Relaxed crystal structures

Y6CrGe2S14 (P1), relaxed in r2SCAN+rVV10:
{"group": "P1", "cell": {"a": 5.81, "b": 9.68, "c": 9.776, "alpha": 60.59, "beta": 89.54, "gamma": 89.98}, "sites": [["Y", "1a", 0, 0, 0], ["Y", "1a", 0.001, 0.506, 0.9168], ["Y", "1a", 0.4931, 0.6438, 0.1404], ["Y", "1a", 0.4923, 0.729, 0.5594], ["Y", "1a", 0.4956, 0.22, 0.641], ["Y", "1a", 0.9964, 0.0898, 0.4134], ["Cr", "1a", 0.7934, 0.8666, 0.7738], ["Ge", "1a", 0.4225, 0.1959, 0.111], ["Ge", "1a", 0.914, 0.5331, 0.4447], ["S", "1a", 0.0277, 0.1106, 0.6819], ["S", "1a", 0.0304, 0.7706, 0.6274], ["S", "1a", 0.045, 0.7063, 0.039], ["S", "1a", 0.2617, 0.9583, 0.255], ["S", "1a", 0.2621, 0.3471, 0.1974], ["S", "1a", 0.2659, 0.2869, 0.8748], ["S", "1a", 0.2904, 0.529, 0.4494], ["S", "1a", 0.5448, 0.0221, 0.5171], ["S", "1a", 0.5607, 0.9609, 0.9244], ["S", "1a", 0.5615, 0.623, 0.876], ["S", "1a", 0.7558, 0.3847, 0.355], ["S", "1a", 0.7556, 0.7705, 0.3015], ["S", "1a", 0.7548, 0.4419, 0.6809], ["S", "1a", 0.7983, 0.1998, 0.1082]]}

GaCrTeO6 (P42nm), relaxed in r2SCAN+rVV10:
{"group": "P4_2nm", "cell": {"a": 4.542, "c": 9.008}, "sites": [["Ga", "2a", 0, 0, 0], ["Cr", "2a", 0, 0, 0.3311], ["Te", "2a", 0, 0, 0.666], ["O", "4c", 0.1931, 0.1931, 0.8288], ["O", "4c", 0.1928, 0.1928, 0.5025], ["O", "4c", 0.1993, 0.1993, 0.1649]]}

Ca2V3O8 (C2/m), relaxed in r2SCAN+rVV10:
{"group": "C2/m", "cell": {"a": 11.076, "b": 6.152, "c": 4.851, "beta": 111.14}, "sites": [["Ca", "4i", 0.2754, 0, 0.8404], ["V", "2a", 0, 0, 0], ["V", "4h", 0, 0.2707, 0.5], ["O", "4i", 0.0996, 0, 0.3947], ["O", "4i", 0.3955, 0, 0.5407], ["O", "8j", 0.1039, 0.2189, 0.8883]]}

SrV2O5 (Pmmn), relaxed in r2SCAN+rVV10:
{"group": "Pmmn", "origin": 2, "cell": {"a": 3.71, "b": 11.176, "c": 4.996}, "sites": [["Sr", "2a", 0.25, 0.25, 0.1349], ["V", "4e", 0.25, 0.5942, 0.3866], ["O", "2b", 0.25, 0.75, 0.535], ["O", "4e", 0.25, 0.0738, 0.4909], ["O", "4e", 0.25, 0.6135, 0.0595]]}

Li3Ni4SbO8 (C2/m), relaxed in r2SCAN+rVV10:
{"group": "C2/m", "cell": {"a": 10.111, "b": 5.962, "c": 5.952, "beta": 125.28}, "sites": [["Li", "2a", 0, 0, 0], ["Li", "4f", 0.25, 0.25, 0.5], ["Ni", "2b", 0, 0.5, 0], ["Ni", "2c", 0, 0, 0.5], ["Ni", "4e", 0.25, 0.25, 0], ["Sb", "2d", 0, 0.5, 0.5], ["O", "4i", 0.2498, 0, 0.7637], ["O", "4i", 0.2605, 0, 0.2562], ["O", "8j", 0.0012, 0.2618, 0.2629]]}

GaAlTeO6 (P42nm), relaxed in r2SCAN+rVV10:
{"group": "P4_2nm", "cell": {"a": 4.491, "c": 8.842}, "sites": [["Ga", "2a", 0, 0, 0], ["Al", "2a", 0, 0, 0.3305], ["Te", "2a", 0, 0, 0.6656], ["O", "4c", 0.1992, 0.1992, 0.828], ["O", "4c", 0.1905, 0.1905, 0.4974], ["O", "4c", 0.1969, 0.1969, 0.1702]]}
